Relaxed surfaces of NOPoBiF2 (Pmm2)

Miller indices refer to the conventional cell with roughly a = 4.0 Å, b = 3.9 Å, c = 5.7 Å. A slab's termination, or an adsorbate's site, needn't be the most stable one. Unless it was free, the lattice is the bulk crystal's, which may come from another functional.

A (010) slab (8 Bi, 16 F, 8 N, 8 O and 8 Po atoms), relaxed in r2SCAN with the first 18 atoms held:
48
Lattice="7.0851 0 0 2.487 6.6343 0 0 0 29.8158" pbc="T T F"
F 3.561 0.013 12.988
O 5.821 1.579 12.988
Po 3.823 2.65 12.988
F 1.262 3.33 12.988
O 3.521 4.896 12.988
Po 8.609 5.967 12.988
N 0.006 0.004 14.908
F 2.427 1.682 14.908
Bi 6.979 2.382 14.908
N 4.792 3.321 14.908
F 7.213 4.999 14.908
Bi 4.68 5.699 14.908
F 3.561 0.013 16.827
O 5.821 1.579 16.827
Po 3.823 2.65 16.827
F 1.262 3.33 16.827
O 3.521 4.896 16.827
Po 8.609 5.967 16.827
Bi 5.002 5.314 7.285
O 4.083 3.404 7.644
F 4.04 0.317 7.711
F 6.392 4.486 8.605
N 3.884 6.212 8.846
O 5.917 1.505 9.199
Po 3.89 2.248 9.242
Po 8.915 6.017 9.259
F 2.18 3.796 9.774
F 7.278 5.305 10.937
Bi 6.945 2.431 10.981
N 4.78 3.264 10.999
Bi 4.715 5.736 10.989
N 0.069 0.016 11.162
F 2.442 1.511 11.154
N 4.855 3.333 18.654
F 7.228 4.829 18.662
Bi 7.014 2.419 18.827
Bi 4.646 5.748 18.835
N 2.481 6.581 18.817
F 2.492 1.988 18.879
F 4.479 0.479 20.042
Po 4.129 2.699 20.556
O 3.618 4.822 20.616
Po 8.676 5.566 20.574
N 6.183 2.895 20.97
F 1.606 1.169 21.211
F 1.741 3.634 22.105
O 6.383 0.087 22.172
Bi 7.301 1.997 22.531
